Relaxed structures: Rb3Na2AuSb2

In Rb3Na2AuSb2, one Sb atom in 8 was replaced by Si, Sn or Bi. All runs used one cell of 32 atoms, in which the atoms and the lattice relaxed.

Rb3Na2AuSb2 (R-3m), relaxed in PBEsol:
{"group": "R-3m", "cell": {"a": 5.743, "c": 28.119}, "sites": [["Au", "3b", 0, 0, 0.5], ["Na", "6c", 0, 0, 0.2828], ["Rb", "3a", 0, 0, 0], ["Rb", "6c", 0, 0, 0.1334], ["Sb", "6c", 0, 0, 0.4053]]}

Si substituting for Sb in Rb3Na2AuSb2 (R-3m), 1 in 8, spin-polarized, relaxed in r2SCAN:
{"group": "R3m", "cell": {"a": 11.596, "c": 28.111}, "sites": [["Au", "3a", 0, 0, 0.0082], ["Au", "9b", 0.1668, 0.3337, 0.3328], ["Na", "3a", 0, 0, 0.2097], ["Na", "3a", 0, 0, 0.7862], ["Na", "9b", 0.0001, 0.5, 0.2158], ["Na", "9b", 0.0023, 0.5011, 0.7842], ["Rb", "3a", 0, 0, 0.3644], ["Rb", "3a", 0, 0, 0.4992], ["Rb", "3a", 0, 0, 0.6341], ["Rb", "9b", 0.0001, 0.5001, 0.3651], ["Rb", "9b", 0.0002, 0.5001, 0.6347], ["Rb", "9b", 0.0012, 0.5006, 0.5003], ["Sb", "3a", 0, 0, 0.9096], ["Sb", "9b", 0.1667, 0.3334, 0.4279], ["Sb", "9b", 0.1668, 0.3336, 0.2377], ["Si", "3a", 0, 0, 0.0931]]}

Si substituting for Sb in Rb3Na2AuSb2 (R-3m), 1 in 8, spin-polarized, relaxed in PBEsol:
{"group": "R3m", "cell": {"a": 11.481, "c": 27.885}, "sites": [["Au", "3a", 0, 0, 0.0083], ["Au", "9b", 0.1669, 0.3338, 0.333], ["Na", "3a", 0, 0, 0.2099], ["Na", "3a", 0, 0, 0.7849], ["Na", "9b", 0.0003, 0.5001, 0.217], ["Na", "9b", 0.0059, 0.5029, 0.7822], ["Rb", "3a", 0, 0, 0.3651], ["Rb", "3a", 0, 0, 0.4988], ["Rb", "3a", 0, 0, 0.6336], ["Rb", "9b", 0.0002, 0.5001, 0.6343], ["Rb", "9b", 0.0015, 0.5008, 0.5003], ["Rb", "9b", 0.1667, 0.3335, 0.6992], ["Sb", "3a", 0, 0, 0.9097], ["Sb", "9b", 0.0002, 0.5001, 0.0949], ["Sb", "9b", 0.1668, 0.3336, 0.2378], ["Si", "3a", 0, 0, 0.0936]]}

Sn substituting for Sb in Rb3Na2AuSb2 (R-3m), 1 in 8, spin-polarized, relaxed in r2SCAN:
{"group": "R3m", "cell": {"a": 11.627, "c": 28.38}, "sites": [["Au", "3a", 0, 0, 0.9999], ["Au", "9b", 0.0002, 0.5001, 0], ["Na", "3a", 0, 0, 0.2146], ["Na", "3a", 0, 0, 0.7852], ["Na", "9b", 0.1668, 0.3337, 0.5491], ["Na", "9b", 0.1691, 0.3382, 0.1181], ["Rb", "3a", 0, 0, 0.3653], ["Rb", "3a", 0, 0, 0.5006], ["Rb", "3a", 0, 0, 0.6343], ["Rb", "9b", 0.0009, 0.5005, 0.6346], ["Rb", "9b", 0.0017, 0.5009, 0.5005], ["Rb", "9b", 0.0018, 0.5009, 0.3649], ["Sb", "3a", 0, 0, 0.9045], ["Sb", "9b", 0.0005, 0.5002, 0.0944], ["Sb", "9b", 0.167, 0.3339, 0.239], ["Sn", "3a", 0, 0, 0.0938]]}

Sn substituting for Sb in Rb3Na2AuSb2 (R-3m), 1 in 8, spin-polarized, relaxed in PBEsol:
{"group": "R3m", "cell": {"a": 11.513, "c": 28.146}, "sites": [["Au", "3a", 0, 0, 0.0001], ["Au", "9b", 0, 0.5, 0.0001], ["Na", "3a", 0, 0, 0.215], ["Na", "3a", 0, 0, 0.7839], ["Na", "9b", 0, 0.5, 0.217], ["Na", "9b", 0.1679, 0.3358, 0.1163], ["Rb", "3a", 0, 0, 0.3659], ["Rb", "3a", 0, 0, 0.5003], ["Rb", "3a", 0, 0, 0.6338], ["Rb", "9b", 0.0009, 0.5005, 0.634], ["Rb", "9b", 0.0012, 0.5006, 0.3657], ["Rb", "9b", 0.0019, 0.501, 0.5004], ["Sb", "3a", 0, 0, 0.9045], ["Sb", "9b", 0.0005, 0.5003, 0.0947], ["Sb", "9b", 0.167, 0.334, 0.239], ["Sn", "3a", 0, 0, 0.0943]]}

Bi substituting for Sb in Rb3Na2AuSb2 (R-3m), 1 in 8, relaxed in r2SCAN:
{"group": "R3m", "cell": {"a": 11.619, "c": 28.402}, "sites": [["Au", "3a", 0, 0, 0.9977], ["Au", "9b", 0.0004, 0.5002, 0.0001], ["Bi", "3a", 0, 0, 0.0951], ["Na", "3a", 0, 0, 0.2179], ["Na", "3a", 0, 0, 0.784], ["Na", "9b", 0.1668, 0.3337, 0.5489], ["Na", "9b", 0.1684, 0.3369, 0.1177], ["Rb", "3a", 0, 0, 0.3661], ["Rb", "3a", 0, 0, 0.5006], ["Rb", "3a", 0, 0, 0.6342], ["Rb", "9b", 0.0004, 0.5002, 0.5001], ["Rb", "9b", 0.0006, 0.5003, 0.6342], ["Rb", "9b", 0.0007, 0.5003, 0.3657], ["Sb", "3a", 0, 0, 0.9038], ["Sb", "9b", 0.0002, 0.5001, 0.0945], ["Sb", "9b", 0.1667, 0.3333, 0.2391]]}

Bi substituting for Sb in Rb3Na2AuSb2 (R-3m), 1 in 8, relaxed in PBEsol:
{"group": "R3m", "cell": {"a": 11.505, "c": 28.203}, "sites": [["Au", "3a", 0, 0, 0.0023], ["Au", "9b", 0.1668, 0.3337, 0.3332], ["Bi", "3a", 0, 0, 0.9048], ["Na", "3a", 0, 0, 0.2174], ["Na", "3a", 0, 0, 0.7806], ["Na", "9b", 0.0002, 0.5001, 0.7829], ["Na", "9b", 0.0036, 0.5018, 0.2172], ["Rb", "3a", 0, 0, 0.3666], ["Rb", "3a", 0, 0, 0.4994], ["Rb", "3a", 0, 0, 0.6331], ["Rb", "9b", 0.1669, 0.3338, 0.8332], ["Rb", "9b", 0.1669, 0.3339, 0.7], ["Rb", "9b", 0.1671, 0.3341, 0.9669], ["Sb", "3a", 0, 0, 0.0964], ["Sb", "9b", 0, 0.5, 0.0943], ["Sb", "9b", 0.1667, 0.3334, 0.2388]]}
